Relaxed structures from a DFT study of cyclo[C(C(C)(CH3))CCC(CH)CHCH] adsorbed on Ru(0001)

They can include metastable forms and reference structures, such as a clean host or a free molecule. Learned potentials proposed many of the starting structures, and made any amorphous part.

A slab (C10H6Ru100), relaxed in rev-vdW-DF2 with the first 50 atoms held:
116
Lattice="13.5531 0 0 -6.7765 11.7373 0 0 0 25" pbc="T T F"
Ru 0 1.565 6
Ru 2.711 1.565 6
Ru 5.421 1.565 6
Ru 8.132 1.565 6
Ru 10.842 1.565 6
Ru -1.355 3.912 6
Ru 1.355 3.912 6
Ru 4.066 3.912 6
Ru 6.777 3.912 6
Ru 9.487 3.912 6
Ru -2.711 6.26 6
Ru 0 6.26 6
Ru 2.711 6.26 6
Ru 5.421 6.26 6
Ru 8.132 6.26 6
Ru -4.066 8.607 6
Ru -1.355 8.607 6
Ru 1.355 8.607 6
Ru 4.066 8.607 6
Ru 6.776 8.607 6
Ru -5.421 10.955 6
Ru -2.711 10.955 6
Ru 0 10.955 6
Ru 2.711 10.955 6
Ru 5.421 10.955 6
Ru 1.355 0.782 8.138
Ru 4.066 0.782 8.138
Ru 6.777 0.782 8.138
Ru 9.487 0.782 8.138
Ru 12.198 0.782 8.138
Ru 0 3.13 8.138
Ru 2.711 3.13 8.138
Ru 5.421 3.13 8.138
Ru 8.132 3.13 8.138
Ru 10.843 3.13 8.138
Ru -1.355 5.477 8.138
Ru 1.355 5.477 8.138
Ru 4.066 5.477 8.138
Ru 6.777 5.477 8.138
Ru 9.487 5.477 8.138
Ru -2.711 7.825 8.138
Ru 0 7.825 8.138
Ru 2.711 7.825 8.138
Ru 5.421 7.825 8.138
Ru 8.132 7.825 8.138
Ru -4.066 10.172 8.138
Ru -1.355 10.172 8.138
Ru 1.355 10.172 8.138
Ru 4.066 10.172 8.138
Ru 6.777 10.172 8.138
Ru -1.362 8.59 10.234
Ru -0.001 1.567 10.289
Ru 2.695 1.573 10.278
Ru 5.428 1.568 10.26
Ru 8.132 1.569 10.274
Ru 10.838 1.571 10.283
Ru -1.354 3.922 10.276
Ru 1.355 3.921 10.272
Ru 4.068 3.914 10.281
Ru 6.776 3.915 10.273
Ru 9.489 3.921 10.281
Ru -2.709 6.259 10.278
Ru 0.005 6.261 10.277
Ru 2.712 6.262 10.28
Ru 5.418 6.261 10.274
Ru 8.134 6.259 10.274
Ru -4.065 8.612 10.267
Ru 1.356 8.608 10.282
Ru 4.067 8.607 10.27
Ru 6.779 8.607 10.268
Ru -5.423 10.948 10.261
Ru -2.714 10.943 10.261
Ru -0.006 10.952 10.262
Ru 2.705 10.961 10.267
Ru 5.427 10.957 10.276
Ru 4.066 0.789 12.34
Ru 9.519 0.782 12.335
Ru 12.157 0.812 12.341
Ru 10.853 3.139 12.339
Ru -0.005 3.155 12.341
Ru 2.712 3.162 12.334
Ru 5.411 3.154 12.334
Ru 8.155 3.169 12.333
Ru -1.354 5.496 12.344
Ru 1.356 5.485 12.344
Ru 4.072 5.473 12.345
Ru 6.779 5.49 12.339
Ru 9.492 5.505 12.343
Ru -2.706 7.832 12.338
Ru -0.006 7.841 12.335
Ru 2.711 7.833 12.341
Ru 5.426 7.832 12.342
Ru 8.143 7.792 12.337
Ru 1.38 10.156 12.34
Ru 4.069 10.178 12.34
Ru 1.33 0.867 12.412
Ru 6.673 10.131 12.414
Ru -1.287 10.182 12.38
Ru 6.862 0.827 12.452
Ru -4.069 10.161 12.512
C -5.597 10.924 13.656
C -1.789 11.294 14.014
C -3.177 11.197 14.056
C 6.881 1.003 14.429
C 1.406 0.086 14.743
C 5.671 0.452 14.922
C 2.818 0.186 15.02
H 7.513 1.617 15.084
H 12.896 0.465 15.223
C 0.341 0.603 15.663
H 0.481 1.672 15.882
C 3.517 0.873 16.042
C 4.908 0.982 16.005
H 0.371 0.053 16.621
H 5.414 1.615 16.738
H 2.962 1.397 16.823

A slab (C10H6Ru100), relaxed in rev-vdW-DF2 with the first 50 atoms held:
116
Lattice="13.5531 0 0 -6.7765 11.7373 0 0 0 25" pbc="T T F"
Ru 0 1.565 6
Ru 2.711 1.565 6
Ru 5.421 1.565 6
Ru 8.132 1.565 6
Ru 10.842 1.565 6
Ru -1.355 3.912 6
Ru 1.355 3.912 6
Ru 4.066 3.912 6
Ru 6.777 3.912 6
Ru 9.487 3.912 6
Ru -2.711 6.26 6
Ru 0 6.26 6
Ru 2.711 6.26 6
Ru 5.421 6.26 6
Ru 8.132 6.26 6
Ru -4.066 8.607 6
Ru -1.355 8.607 6
Ru 1.355 8.607 6
Ru 4.066 8.607 6
Ru 6.776 8.607 6
Ru -5.421 10.955 6
Ru -2.711 10.955 6
Ru 0 10.955 6
Ru 2.711 10.955 6
Ru 5.421 10.955 6
Ru 1.355 0.782 8.138
Ru 4.066 0.782 8.138
Ru 6.777 0.782 8.138
Ru 9.487 0.782 8.138
Ru 12.198 0.782 8.138
Ru 0 3.13 8.138
Ru 2.711 3.13 8.138
Ru 5.421 3.13 8.138
Ru 8.132 3.13 8.138
Ru 10.843 3.13 8.138
Ru -1.355 5.477 8.138
Ru 1.355 5.477 8.138
Ru 4.066 5.477 8.138
Ru 6.777 5.477 8.138
Ru 9.487 5.477 8.138
Ru -2.711 7.825 8.138
Ru 0 7.825 8.138
Ru 2.711 7.825 8.138
Ru 5.421 7.825 8.138
Ru 8.132 7.825 8.138
Ru -4.066 10.172 8.138
Ru -1.355 10.172 8.138
Ru 1.355 10.172 8.138
Ru 4.066 10.172 8.138
Ru 6.777 10.172 8.138
Ru -0.001 6.194 10.184
Ru -1.37 8.595 10.243
Ru -0.001 1.573 10.28
Ru 2.712 1.573 10.267
Ru 5.428 1.581 10.278
Ru 8.127 1.563 10.279
Ru 10.837 1.566 10.279
Ru -1.36 3.9 10.273
Ru 1.366 3.905 10.276
Ru 4.068 3.921 10.284
Ru 6.778 3.923 10.278
Ru 9.488 3.914 10.278
Ru -2.716 6.258 10.257
Ru 2.721 6.272 10.261
Ru 5.418 6.266 10.279
Ru 8.141 6.278 10.285
Ru -4.064 8.601 10.262
Ru 1.383 8.605 10.271
Ru 4.058 8.603 10.298
Ru 6.793 8.61 10.298
Ru -5.429 10.957 10.286
Ru -2.722 10.973 10.268
Ru -0.008 10.97 10.266
Ru 2.705 10.956 10.285
Ru 5.409 10.962 10.292
Ru 0.062 7.72 12.224
Ru 1.352 0.811 12.338
Ru 4.076 0.828 12.327
Ru 6.778 0.82 12.342
Ru 9.477 0.809 12.343
Ru 12.201 0.8 12.346
Ru 0.004 3.149 12.343
Ru 2.719 3.136 12.342
Ru 8.135 3.148 12.341
Ru 10.842 3.143 12.34
Ru 5.425 3.159 12.346
Ru 9.503 5.45 12.343
Ru -1.355 5.46 12.321
Ru 1.363 5.489 12.32
Ru 4.063 5.508 12.347
Ru 6.791 5.508 12.347
Ru -1.385 10.237 12.343
Ru 6.731 10.209 12.344
Ru 5.459 7.822 12.358
Ru 4.082 10.201 12.356
Ru -4.061 10.272 12.4
Ru -2.669 7.808 12.492
Ru 2.71 7.898 12.52
Ru 8.108 7.85 12.486
Ru 1.352 10.195 12.461
C -4.057 8.691 13.714
C -0.152 8.681 13.88
C -1.545 8.781 13.94
C 2.195 9.212 14.177
C 0.808 9.435 14.611
C -3.63 9.712 14.653
H 2.989 9.616 14.826
C -2.159 9.746 14.785
H -5.583 10.254 15.382
C 0.159 10.329 15.569
C -1.23 10.467 15.639
C -4.528 10.361 15.667
H -4.306 11.434 15.774
H 0.774 10.95 16.225
H -1.63 11.192 16.352
H -4.386 9.888 16.655

A slab (C10H6Ru100), relaxed in rev-vdW-DF2 with the first 50 atoms held:
116
Lattice="13.5531 0 0 -6.7765 11.7373 0 0 0 25" pbc="T T F"
Ru 0 1.565 6
Ru 2.711 1.565 6
Ru 5.421 1.565 6
Ru 8.132 1.565 6
Ru 10.842 1.565 6
Ru -1.355 3.912 6
Ru 1.355 3.912 6
Ru 4.066 3.912 6
Ru 6.777 3.912 6
Ru 9.487 3.912 6
Ru -2.711 6.26 6
Ru 0 6.26 6
Ru 2.711 6.26 6
Ru 5.421 6.26 6
Ru 8.132 6.26 6
Ru -4.066 8.607 6
Ru -1.355 8.607 6
Ru 1.355 8.607 6
Ru 4.066 8.607 6
Ru 6.776 8.607 6
Ru -5.421 10.955 6
Ru -2.711 10.955 6
Ru 0 10.955 6
Ru 2.711 10.955 6
Ru 5.421 10.955 6
Ru 1.355 0.782 8.138
Ru 4.066 0.782 8.138
Ru 6.777 0.782 8.138
Ru 9.487 0.782 8.138
Ru 12.198 0.782 8.138
Ru 0 3.13 8.138
Ru 2.711 3.13 8.138
Ru 5.421 3.13 8.138
Ru 8.132 3.13 8.138
Ru 10.843 3.13 8.138
Ru -1.355 5.477 8.138
Ru 1.355 5.477 8.138
Ru 4.066 5.477 8.138
Ru 6.777 5.477 8.138
Ru 9.487 5.477 8.138
Ru -2.711 7.825 8.138
Ru 0 7.825 8.138
Ru 2.711 7.825 8.138
Ru 5.421 7.825 8.138
Ru 8.132 7.825 8.138
Ru -4.066 10.172 8.138
Ru -1.355 10.172 8.138
Ru 1.355 10.172 8.138
Ru 4.066 10.172 8.138
Ru 6.777 10.172 8.138
Ru -0.006 1.548 10.277
Ru 2.707 1.546 10.256
Ru 5.419 1.567 10.265
Ru 8.134 1.568 10.275
Ru 10.842 1.554 10.259
Ru -1.382 3.936 10.257
Ru 1.361 3.925 10.266
Ru 4.075 3.92 10.263
Ru 6.776 3.921 10.274
Ru 9.486 3.912 10.287
Ru -2.71 6.272 10.274
Ru 0.005 6.262 10.258
Ru 2.698 6.257 10.293
Ru 5.431 6.275 10.286
Ru 8.133 6.27 10.277
Ru -4.065 8.614 10.28
Ru -1.352 8.609 10.283
Ru 1.349 8.599 10.275
Ru 4.069 8.604 10.276
Ru 6.782 8.612 10.282
Ru -5.428 10.957 10.25
Ru -2.709 10.951 10.276
Ru -0.001 10.953 10.268
Ru 2.715 10.953 10.266
Ru 5.422 10.965 10.272
Ru 4.089 0.779 12.337
Ru 6.778 0.786 12.339
Ru -0.023 3.144 12.303
Ru 5.448 3.114 12.331
Ru 2.821 3.172 12.347
Ru 8.094 3.162 12.338
Ru -1.372 5.507 12.333
Ru 4.108 5.498 12.334
Ru 6.799 5.483 12.341
Ru 9.492 5.497 12.341
Ru -2.71 7.838 12.344
Ru 0.013 7.798 12.346
Ru 8.138 7.846 12.346
Ru 2.708 7.852 12.342
Ru 5.434 7.86 12.344
Ru 4.078 10.136 12.339
Ru -4.066 10.2 12.34
Ru -1.353 10.173 12.342
Ru 1.361 10.168 12.34
Ru 6.786 10.189 12.347
Ru 9.367 0.721 12.399
Ru 1.416 0.864 12.439
Ru 10.805 3.208 12.406
Ru 1.408 5.444 12.45
Ru 12.23 0.767 12.543
C 10.654 1.494 13.632
C 0.88 2.205 13.995
C -0.482 1.861 14.105
C 2.343 4.237 14.054
C 1.317 3.419 14.673
H 2.926 4.885 14.729
C 10.821 2.339 14.764
C -1.341 2.534 15.045
H 8.734 2.66 15.175
C 9.711 2.798 15.659
C 0.544 3.858 15.794
H 9.821 3.859 15.93
C -0.753 3.414 15.987
H 0.937 4.675 16.405
H 9.716 2.208 16.592
H -1.367 3.868 16.768

A slab (C10H6Ru100), relaxed in rev-vdW-DF2 with the first 50 atoms held:
116
Lattice="13.5531 0 0 -6.7765 11.7373 0 0 0 25" pbc="T T F"
Ru 0 1.565 6
Ru 2.711 1.565 6
Ru 5.421 1.565 6
Ru 8.132 1.565 6
Ru 10.842 1.565 6
Ru -1.355 3.912 6
Ru 1.355 3.912 6
Ru 4.066 3.912 6
Ru 6.777 3.912 6
Ru 9.487 3.912 6
Ru -2.711 6.26 6
Ru 0 6.26 6
Ru 2.711 6.26 6
Ru 5.421 6.26 6
Ru 8.132 6.26 6
Ru -4.066 8.607 6
Ru -1.355 8.607 6
Ru 1.355 8.607 6
Ru 4.066 8.607 6
Ru 6.776 8.607 6
Ru -5.421 10.955 6
Ru -2.711 10.955 6
Ru 0 10.955 6
Ru 2.711 10.955 6
Ru 5.421 10.955 6
Ru 1.355 0.782 8.138
Ru 4.066 0.782 8.138
Ru 6.777 0.782 8.138
Ru 9.487 0.782 8.138
Ru 12.198 0.782 8.138
Ru 0 3.13 8.138
Ru 2.711 3.13 8.138
Ru 5.421 3.13 8.138
Ru 8.132 3.13 8.138
Ru 10.843 3.13 8.138
Ru -1.355 5.477 8.138
Ru 1.355 5.477 8.138
Ru 4.066 5.477 8.138
Ru 6.777 5.477 8.138
Ru 9.487 5.477 8.138
Ru -2.711 7.825 8.138
Ru 0 7.825 8.138
Ru 2.711 7.825 8.138
Ru 5.421 7.825 8.138
Ru 8.132 7.825 8.138
Ru -4.066 10.172 8.138
Ru -1.355 10.172 8.138
Ru 1.355 10.172 8.138
Ru 4.066 10.172 8.138
Ru 6.777 10.172 8.138
Ru -0.012 6.242 10.239
Ru 0.03 10.969 10.231
Ru -0.008 1.581 10.271
Ru 2.707 1.564 10.265
Ru 5.412 1.558 10.294
Ru 8.131 1.57 10.276
Ru 10.832 1.568 10.274
Ru -1.373 3.918 10.277
Ru 1.36 3.903 10.289
Ru 4.058 3.902 10.275
Ru 6.775 3.916 10.277
Ru 9.486 3.919 10.279
Ru -2.708 6.265 10.261
Ru 2.707 6.258 10.265
Ru 5.421 6.261 10.273
Ru 8.131 6.261 10.277
Ru -4.064 8.59 10.27
Ru -1.359 8.587 10.276
Ru 1.351 8.604 10.268
Ru 4.069 8.609 10.279
Ru 6.773 8.605 10.269
Ru -5.442 10.974 10.269
Ru -2.72 10.968 10.281
Ru 2.704 10.952 10.285
Ru 5.41 10.956 10.27
Ru 6.821 0.81 12.335
Ru 9.478 0.787 12.344
Ru 12.19 0.785 12.341
Ru 5.47 3.147 12.336
Ru 8.132 3.143 12.341
Ru 10.839 3.133 12.341
Ru -0.059 3.177 12.339
Ru -1.358 5.496 12.339
Ru 1.363 5.466 12.333
Ru 4.059 5.466 12.339
Ru 6.769 5.48 12.341
Ru 9.49 5.506 12.341
Ru 2.753 7.806 12.327
Ru 5.425 7.817 12.341
Ru 8.118 7.824 12.343
Ru -1.318 10.178 12.31
Ru 4.065 10.171 12.339
Ru 6.758 10.182 12.337
Ru 1.236 0.749 12.404
Ru 2.686 3.212 12.422
Ru 0.04 7.813 12.391
Ru -4.178 10.142 12.359
Ru 1.363 10.152 12.375
Ru 4.147 0.773 12.502
Ru -2.71 7.894 12.472
C 2.571 1.562 13.606
C -2.256 9.343 13.995
C -3.068 10.53 13.994
C 0.164 8.709 14.177
C 3.431 1.244 14.698
C -0.966 9.434 14.662
H 1.048 8.7 14.833
C -2.762 11.669 14.844
H 3.287 3.271 15.397
H 4.899 2.555 15.63
C 3.818 2.347 15.655
C -0.852 10.407 15.726
C -1.707 11.463 15.818
H 0.002 10.33 16.404
H 5.237 0.481 16.586
H 3.549 2.063 16.686
